Relaxed structures from a DFT study of interstitial O at the coincidence interface of C54 TiSi2(001) with Ti-terminated TiN(111)

They can include metastable forms and reference structures, such as a clean host or a free molecule. Learned potentials proposed many of the starting structures, and made any amorphous part.

A slab (N57OSi84Ti118, net moment 9.8 μB), relaxed in r2SCAN with the first 59 atoms held:
260
Lattice="11.873 4.1324 0 2.3153 12.3972 0 0 0 33.44" pbc="T T F"
N 5.993 2.881 12.629
N 10.833 10.036 12.637
N 9.554 12.662 12.638
N 11.152 15.067 12.637
N 1.489 0.721 12.671
N 3.136 3.07 12.661
N 10.489 5.062 12.72
N 7.623 5.269 12.656
N 4.684 5.479 12.679
N 1.853 5.725 12.714
N 12.097 7.457 12.729
N 9.222 7.666 12.7
N 6.315 7.886 12.724
N 3.45 8.088 12.681
N 7.937 10.29 12.687
N 5.061 10.464 12.736
N 2.166 10.709 12.698
N 12.441 12.46 12.67
N 6.671 12.865 12.661
Ti 6.109 4.567 13.722
Ti 10.93 11.698 13.731
Ti 4.564 2.109 13.843
Ti 7.717 6.919 13.849
Ti 9.324 9.356 13.83
Ti 5.141 12.143 13.834
Ti 1.655 2.391 13.873
Ti 8.968 4.285 13.901
Ti 3.227 4.673 13.916
Ti 4.81 7.104 13.888
Ti 1.941 7.447 13.91
Ti 12.232 9.164 13.885
Ti 3.497 9.743 13.884
Ti 8.077 11.992 13.892
Ti 2.341 12.381 13.874
Ti 12.467 14.15 13.855
Ti 9.672 14.332 13.866
Ti 10.572 6.721 13.986
Ti 6.492 9.552 13.988
Si 6.182 6.657 16.047
Si 10.833 9.557 16.049
Si 13.532 13.508 16.039
Si 8.488 13.602 16.032
Si 1.203 1.204 16.094
Si 3.486 2.709 16.054
Si 8.522 5.519 16.061
Si 8.543 10.79 16.062
Si 3.856 11.013 16.078
Si 10.798 15.091 16.07
Ti 6.071 3.892 16.218
Si 3.765 5.577 16.19
Si 1.316 6.602 16.196
Ti 10.915 12.4 16.217
Ti 1.279 3.96 16.28
Ti 10.782 3.991 16.3
Ti 3.899 8.213 16.301
Ti 8.494 8.15 16.286
Ti 6.212 12.269 16.264
Si 6.184 9.599 16.443
Si 10.831 6.714 16.457
Ti 4.488 2.155 6.504
Ti 1.608 2.373 6.511
Ti 8.991 4.333 6.507
Ti 6.106 4.551 6.503
Ti 3.222 4.767 6.507
Ti 10.603 6.722 6.513
Ti 7.722 6.941 6.51
Ti 4.84 7.161 6.512
Ti 1.958 7.377 6.51
Ti 12.215 9.114 6.511
Ti 9.335 9.328 6.511
Ti 6.455 9.548 6.514
Ti 3.575 9.77 6.515
Ti 10.95 11.723 6.502
Ti 8.069 11.939 6.505
Ti 5.189 12.158 6.512
Ti 2.312 12.38 6.511
Ti 12.569 14.12 6.505
Ti 9.687 14.336 6.499
N 2.988 1.429 7.669
N 7.487 3.607 7.662
N 4.602 3.824 7.663
N 1.723 4.041 7.671
N 11.983 5.781 7.675
N 9.105 5.998 7.674
N 6.219 6.217 7.67
N 3.337 6.436 7.67
N 10.717 8.386 7.674
N 7.835 8.604 7.674
N 4.955 8.823 7.676
N 2.077 9.044 7.673
N 12.332 10.782 7.669
N 9.449 10.995 7.667
N 6.569 11.213 7.671
N 3.691 11.435 7.677
N 11.066 13.393 7.662
N 8.183 13.608 7.662
N 12.685 15.787 7.67
Ti 1.488 0.704 8.904
Ti 5.984 2.88 8.884
Ti 3.102 3.097 8.897
Ti 10.485 5.057 8.91
Ti 7.602 5.276 8.893
Ti 4.717 5.49 8.892
Ti 1.841 5.707 8.904
Ti 12.099 7.447 8.909
Ti 9.216 7.665 8.908
Ti 6.334 7.882 8.91
Ti 3.455 8.1 8.91
Ti 10.832 10.054 8.895
Ti 7.947 10.27 8.903
Ti 5.069 10.488 8.909
Ti 2.19 10.711 8.903
Ti 12.447 12.45 8.89
Ti 9.564 12.664 8.885
Ti 6.682 12.879 8.895
Ti 11.183 15.062 8.893
N 4.486 2.15 10.164
N 1.604 2.374 10.188
N 8.989 4.336 10.173
N 6.1 4.553 10.16
N 3.214 4.766 10.177
N 10.604 6.72 10.19
N 7.723 6.94 10.186
N 4.831 7.161 10.185
N 1.955 7.378 10.178
N 12.216 9.111 10.184
N 9.331 9.321 10.183
N 6.448 9.542 10.194
N 3.571 9.765 10.191
N 10.947 11.72 10.165
N 8.058 11.936 10.171
N 5.184 12.152 10.183
N 12.565 14.125 10.173
N 9.678 14.332 10.156
N 14.18 16.515 10.19
Ti 7.493 3.609 11.426
Ti 4.593 3.826 11.432
Ti 6.208 6.224 11.443
Ti 12.337 10.777 11.444
Ti 9.438 10.984 11.431
Ti 11.062 13.397 11.429
Ti 8.186 13.605 11.437
Ti 2.983 1.427 11.451
Ti 1.724 4.044 11.482
Ti 11.985 5.787 11.489
Ti 9.107 5.997 11.475
Ti 3.337 6.426 11.472
Ti 10.722 8.378 11.472
Ti 7.82 8.6 11.484
Ti 4.952 8.829 11.498
Ti 2.057 9.044 11.457
Ti 6.563 11.204 11.478
Ti 3.681 11.436 11.461
Ti 12.684 15.79 11.473
Ti 4.932 1.941 18.236
Ti 12.071 14.344 18.238
Si 7.369 3.345 18.293
Si 2.592 3.352 18.339
Si 4.873 4.685 18.31
Ti 7.312 6.075 18.322
Si 2.54 8.794 18.336
Ti 9.692 10.207 18.312
Si 2.579 11.59 18.322
Si 12.117 11.6 18.307
Si 9.623 12.949 18.288
Si 4.857 12.963 18.306
Si 9.64 4.724 18.385
Ti 2.557 6.072 18.389
Ti 12.092 6.056 18.425
Si 4.993 7.457 18.405
Si 9.687 7.472 18.431
Si 7.313 8.812 18.423
Si 12.008 8.812 18.395
Ti 4.901 10.23 18.407
Si 7.355 11.558 18.361
Si 4.996 3.319 20.441
Si 9.725 11.622 20.45
Si 7.244 12.962 20.44
Si 12.007 12.965 20.434
Ti 9.652 14.344 20.441
Si 0.164 0.52 20.515
Ti 2.57 1.946 20.485
Si 2.533 4.681 20.501
Si 7.272 4.664 20.477
Ti 4.941 6.048 20.496
Ti 9.688 6.069 20.532
Si 7.338 7.446 20.516
Si 2.589 7.47 20.491
Si 12.094 7.476 20.516
Si 4.907 8.808 20.503
Si 9.655 8.839 20.512
Ti 2.547 10.206 20.473
Ti 7.31 10.217 20.519
Ti 12.068 10.225 20.489
Si 4.959 11.634 20.5
Si 12.066 15.72 20.455
Si 1.362 2.628 22.645
Si 6.122 2.627 22.607
Ti 3.771 4.003 22.601
Ti 8.531 4.013 22.603
Si 1.403 5.383 22.639
Si 6.178 5.391 22.636
Si 10.939 5.399 22.626
Si 3.712 6.75 22.587
Si 8.461 6.757 22.643
Ti 6.11 8.133 22.631
Ti 10.871 8.14 22.63
Si 3.763 9.537 22.596
Si 8.513 9.521 22.647
Si 6.064 10.892 22.619
Si 10.822 10.881 22.578
Ti 3.728 12.276 22.63
Ti 8.478 12.28 22.581
Ti 13.226 12.276 22.602
Si 6.138 13.66 22.587
Si 10.881 13.669 22.559
Si 13.19 15.018 22.61
Si 3.798 2.617 24.717
Si 3.734 5.417 24.719
Ti 3.724 8.133 24.71
Si 10.837 9.556 24.737
Si 8.43 10.9 24.732
Ti 10.852 12.275 24.697
Si 8.557 13.647 24.724
Si 10.882 14.991 24.716
Si 1.447 1.251 24.753
Ti 1.374 4.007 24.843
Ti 6.154 4.009 24.829
Ti 10.919 4.016 24.779
Si 8.531 5.39 24.755
Si 10.872 6.748 24.759
Si 1.298 6.769 24.756
Si 6.05 6.768 24.782
Ti 8.475 8.131 24.82
Si 6.113 9.56 24.751
Si 3.699 10.868 24.752
Ti 6.124 12.304 24.758
Si 13.29 13.646 24.754
Ti 5.094 2.012 26.804
Si 2.801 3.183 26.877
Si 7.572 3.205 26.856
Si 4.746 4.819 26.859
Si 9.599 4.763 26.889
Ti 2.461 6.02 26.861
Ti 7.283 6.089 26.855
Ti 12.152 6.078 26.857
Si 9.856 7.388 26.9
Si 4.85 7.482 26.927
Si 2.574 8.699 26.904
Si 7.154 8.903 26.862
Si 11.844 8.953 26.878
Ti 4.87 10.177 26.934
Ti 9.575 10.228 26.867
Si 2.668 11.649 26.857
Si 11.973 11.655 26.908
Si 9.722 12.931 26.901
Ti 12.135 14.342 26.879
Si 7.204 11.548 26.955
Si 4.923 12.89 26.964
O 5.752 11.727 28.073
